Relaxed crystal structures

LaCu13 (Fm-3c), relaxed in r2SCAN:
{"group": "Fm-3c", "cell": {"a": 11.466}, "sites": [["La", "8a", 0.25, 0.25, 0.25], ["Cu", "8b", 0, 0, 0], ["Cu", "96i", 0, 0.1163, 0.1797]]}

LiCa6Cu22 (Fm-3m), relaxed in r2SCAN:
{"group": "Fm-3m", "cell": {"a": 12.239}, "sites": [["Ca", "24e", 0.2176, 0, 0], ["Li", "4b", 0.5, 0.5, 0.5], ["Cu", "24d", 0, 0.25, 0.25], ["Cu", "32f", 0.3699, 0.3699, 0.3699], ["Cu", "32f", 0.176, 0.176, 0.176]]}

Ca6Cu22Ga (Fm-3m), relaxed in r2SCAN:
{"group": "Fm-3m", "cell": {"a": 12.151}, "sites": [["Ca", "24e", 0.2165, 0, 0], ["Ga", "4b", 0.5, 0.5, 0.5], ["Cu", "24d", 0, 0.25, 0.25], ["Cu", "32f", 0.374, 0.374, 0.374], ["Cu", "32f", 0.1765, 0.1765, 0.1765]]}

Ca6Cu22In (Fm-3m), relaxed in r2SCAN:
{"group": "Fm-3m", "cell": {"a": 12.243}, "sites": [["Ca", "24e", 0.2178, 0, 0], ["In", "4b", 0.5, 0.5, 0.5], ["Cu", "24d", 0, 0.25, 0.25], ["Cu", "32f", 0.3699, 0.3699, 0.3699], ["Cu", "32f", 0.1762, 0.1762, 0.1762]]}

Ca6MnCu22 (Fm-3m), relaxed in r2SCAN:
{"group": "Fm-3m", "cell": {"a": 12.184}, "sites": [["Ca", "24e", 0.2177, 0, 0], ["Mn", "4b", 0.5, 0.5, 0.5], ["Cu", "24d", 0, 0.25, 0.25], ["Cu", "32f", 0.3727, 0.3727, 0.3727], ["Cu", "32f", 0.1764, 0.1764, 0.1764]]}

Ca6MgCu22 (Fm-3m), relaxed in BEEF-vdW:
{"group": "Fm-3m", "cell": {"a": 12.506}, "sites": [["Ca", "24e", 0.2159, 0, 0], ["Mg", "4b", 0.5, 0.5, 0.5], ["Cu", "24d", 0, 0.25, 0.25], ["Cu", "32f", 0.3715, 0.3715, 0.3715], ["Cu", "32f", 0.175, 0.175, 0.175]]}

Ca6Cu22Cd (Fm-3m), relaxed in r2SCAN:
{"group": "Fm-3m", "cell": {"a": 12.237}, "sites": [["Ca", "24e", 0.2177, 0, 0], ["Cd", "4b", 0.5, 0.5, 0.5], ["Cu", "24d", 0, 0.25, 0.25], ["Cu", "32f", 0.3698, 0.3698, 0.3698], ["Cu", "32f", 0.1761, 0.1761, 0.1761]]}

Ca6MgCu22 (I4mm), relaxed in r2SCAN:
{"group": "I4mm", "cell": {"a": 8.612, "c": 12.504}, "sites": [["Mg", "2a", 0, 0, 0.2199], ["Ca", "2a", 0, 0, 0.7852], ["Ca", "2a", 0, 0, 0.5007], ["Ca", "8c", 0.2133, 0.2133, 0.0026], ["Cu", "4b", 0, 0.5, -0.0006], ["Cu", "8c", 0.2478, 0.2478, 0.25], ["Cu", "8d", 0.3488, 0, 0.1744], ["Cu", "8d", 0.353, 0, 0.8259], ["Cu", "8d", 0.2589, 0, 0.3601], ["Cu", "8d", 0.267, 0, 0.6376]]}

Ca6MgCu22 (R3m), relaxed in r2SCAN:
{"group": "R3m", "cell": {"a": 8.624, "c": 21.117}, "sites": [["Ca", "9b", 0.1372, -0.1372, 0.072], ["Ca", "9b", -0.1452, 0.1452, -0.0735], ["Mg", "3a", 0, 0, 0.3816], ["Cu", "3a", 0, 0, 0.5068], ["Cu", "3a", 0, 0, 0.6268], ["Cu", "3a", 0, 0, 0.1766], ["Cu", "3a", 0, 0, 0.8229], ["Cu", "9b", -0.1668, 0.1668, 0.166], ["Cu", "9b", 0.1681, -0.1681, 0.3322], ["Cu", "9b", 0.4995, -0.4995, 0.1235], ["Cu", "9b", 0.4991, -0.4991, 0.8741], ["Cu", "9b", -0.2353, 0.2353, 0.0587], ["Cu", "9b", 0.2344, -0.2344, -0.0598]]}
